Relaxed crystal structures

SrBiSbO6 (P312), relaxed in HSE06:
{"group": "P312", "cell": {"a": 5.413, "c": 5.396}, "sites": [["Sr", "1a", 0, 0, 0], ["Sb", "1d", "1/3", "2/3", 0.5], ["Bi", "1f", "2/3", "1/3", 0.5], ["O", "6l", 0.3677, -0.0135, 0.292]]}

BiMgSbO6 (P42nm), relaxed in HSE06:
{"group": "P4_2nm", "cell": {"a": 4.749, "c": 9.455}, "sites": [["Mg", "2a", 0, 0, 0], ["Sb", "2a", 0, 0, 0.3328], ["Bi", "2a", 0, 0, 0.6679], ["O", "4c", 0.3085, 0.3085, 0.993], ["O", "4c", 0.2969, 0.2969, 0.3335], ["O", "4c", 0.3105, 0.3105, 0.6731]]}

BiMgSbO6 (P312), relaxed in HSE06:
{"group": "P312", "cell": {"a": 5.287, "c": 4.554}, "sites": [["Mg", "1a", 0, 0, 0], ["Sb", "1d", "1/3", "2/3", 0.5], ["Bi", "1f", "2/3", "1/3", 0.5], ["O", "6l", 0.3406, -0.0139, 0.2625]]}

BiCdSbO6 (P312), relaxed in HSE06:
{"group": "P312", "cell": {"a": 5.376, "c": 4.85}, "sites": [["Cd", "1a", 0, 0, 0], ["Sb", "1d", "1/3", "2/3", 0.5], ["Bi", "1f", "2/3", "1/3", 0.5], ["O", "6l", 0.3553, -0.0136, 0.2744]]}

CaBi2O6 (P-31m), relaxed in HSE06:
{"group": "P-31m", "cell": {"a": 5.503, "c": 5.042}, "sites": [["Ca", "1a", 0, 0, 0], ["Bi", "2d", "1/3", "2/3", 0.5], ["O", "6k", 0.3614, 0, 0.2758]]}

KBiO3 (Cmcm), relaxed in HSE06:
{"group": "Cmcm", "cell": {"a": 10.051, "b": 5.533, "c": 12.624}, "sites": [["K", "8g", 0.1464, 0.1135, 0.25], ["Bi", "8e", 0.3379, 0, 0], ["O", "8f", 0, 0.3813, 0.0926], ["O", "16h", 0.2027, 0.8019, 0.0957]]}
